Relaxed structures: Fm-3m SrF2(110) on I-42d CuGaTe2(110)

2 cells of SrF2(110) on 1 of CuGaTe2(110), with [1-12] along [1-11]; the film is strained by +4.0% and +3.7% in the plane and −3.2% along its normal. The learned potential PET-MAD placed the film on the substrate, for up to three pairs of terminations. DFT then relaxed up to 6 Å on each side of the interface, with the rest of the substrate held and the rest of the film rigid, and the same atoms of each slab alone.

The interface (11 Cu, 36 F, 11 Ga, 18 Sr and 22 Te atoms), relaxed in r2SCAN+rVV10:
98
Lattice="7.338 0 0 -2.427 6.925 0 0 0 53.76" pbc="T T F"
Te 2.336 6.11 7.139
Te -0.088 2.702 7.422
Ga 6.858 0.208 8.084
Cu 2.103 3.822 8.113
Cu 1.431 6.836 9.434
Te 3.663 2.519 9.585
Ga 6.097 3.525 9.62
Te -1.1 6.148 9.678
Cu 0 0.014 11.728
Ga 2.457 3.441 11.732
Te 2.49 6.083 11.668
Te -0.034 2.576 11.783
Te -1.235 6.019 13.807
Ga 3.669 0 13.856
Te 3.704 2.637 13.905
Cu -1.214 3.462 13.856
Te 0.035 2.637 15.93
Ga 0 0 15.978
Cu 2.455 3.462 15.978
Te 2.434 6.019 16.027
Cu 3.669 0 18.101
Te 3.648 2.557 18.052
Ga -1.214 3.462 18.101
Te -1.178 6.099 18.15
Cu 0 0 20.223
Ga 2.455 3.462 20.223
Te 2.491 6.099 20.174
Te -0.021 2.557 20.272
Ga 3.669 0 22.346
Cu -1.214 3.462 22.346
Te -1.235 6.019 22.297
Te 3.704 2.637 22.395
Te 0.033 2.621 24.395
Cu 2.455 3.464 24.474
Te 2.452 6.028 24.509
Ga -2.402 6.908 24.486
Ga 6.077 3.436 26.517
Cu 3.769 0.008 26.606
Te 3.596 2.567 26.582
Te -1.077 6.063 26.624
Cu 7.249 0.05 28.432
Ga 2.22 3.722 28.536
Te -0.098 2.566 28.689
Te 2.473 6.22 28.77
F 2.78 3.166 30.294
F -2.047 6.731 30.778
Sr 2.742 0.602 30.932
Sr 5.25 4.207 30.92
F 0.13 5.114 31.051
F 4.845 1.824 31.197
Sr 6.371 0.724 32.712
F 1.531 1.639 32.749
F 3.9 4.987 32.741
Sr 1.49 4.175 32.792
F -0.862 3.281 32.858
F 1.569 6.693 32.864
F -2.132 6.748 34.709
Sr 2.732 0.71 34.775
F 5.146 1.589 34.761
F 2.758 3.284 34.767
Sr 5.177 4.157 34.773
F 0.261 5.052 34.772
Sr 6.394 0.703 36.731
F 1.476 1.589 36.73
F -0.908 3.281 36.731
Sr 1.511 4.166 36.731
F 3.932 5.051 36.73
F 1.547 6.743 36.731
Sr 2.725 0.703 38.707
F 5.145 1.589 38.706
F 2.761 3.281 38.707
Sr 5.18 4.166 38.707
F 0.263 5.051 38.706
F -2.122 6.743 38.707
Sr 6.394 0.703 40.682
F 1.476 1.589 40.681
F -0.908 3.281 40.682
Sr 1.511 4.166 40.682
F 3.932 5.051 40.681
F 1.547 6.743 40.682
Sr 2.725 0.704 42.627
Sr 5.181 4.166 42.627
F 5.154 1.582 42.667
F 2.76 3.283 42.666
F 0.271 5.045 42.667
F -2.123 6.745 42.666
F 1.477 1.587 44.608
F -0.907 3.28 44.607
F 3.932 5.05 44.608
F 1.548 6.742 44.607
Sr 6.393 0.701 44.712
Sr 1.51 4.163 44.712
Sr 2.725 0.699 46.444
Sr 5.18 4.162 46.444
F 5.06 1.649 46.571
F 2.848 3.22 46.573
F 0.178 5.111 46.571
F -2.034 6.682 46.573

The strained slab of Fm-3m SrF2(110) alone (36 F and 18 Sr atoms), relaxed in r2SCAN+rVV10:
54
Lattice="7.338 0 0 -2.427 6.925 0 0 0 28.8" pbc="T T F"
F 5.081 1.644 6.536
F 2.868 3.215 6.536
F 0.198 5.105 6.532
F -2.014 6.677 6.533
Sr 2.745 0.695 6.662
Sr 5.202 4.157 6.662
Sr 6.415 0.697 8.391
Sr 1.531 4.16 8.392
F 1.498 1.582 8.498
F -0.884 3.274 8.499
F 3.954 5.045 8.498
F 1.571 6.737 8.497
F 5.171 1.58 10.441
F 2.778 3.279 10.442
F 0.29 5.042 10.442
F -2.104 6.742 10.443
Sr 2.746 0.699 10.48
Sr 5.201 4.161 10.48
Sr 6.414 0.699 12.426
F 1.496 1.584 12.425
F -0.888 3.276 12.426
Sr 1.531 4.161 12.426
F 3.952 5.047 12.425
F 1.568 6.739 12.426
Sr 2.745 0.699 14.401
F 5.165 1.584 14.4
F 2.781 3.276 14.401
Sr 5.2 4.161 14.401
F 0.283 5.047 14.4
F -2.101 6.739 14.401
Sr 6.414 0.699 16.376
F 1.496 1.584 16.376
F -0.888 3.276 16.377
Sr 1.531 4.161 16.376
F 3.952 5.047 16.376
F 1.568 6.739 16.377
Sr 2.745 0.699 18.321
Sr 5.201 4.161 18.321
F 5.174 1.577 18.361
F 2.78 3.278 18.36
F 0.291 5.04 18.361
F -2.103 6.74 18.36
F 1.497 1.583 20.302
F -0.887 3.275 20.301
F 3.952 5.045 20.302
F 1.569 6.738 20.301
Sr 6.413 0.696 20.407
Sr 1.53 4.159 20.407
Sr 2.745 0.694 22.138
Sr 5.201 4.157 22.138
F 5.08 1.644 22.265
F 2.868 3.215 22.268
F 0.198 5.106 22.265
F -2.014 6.678 22.268
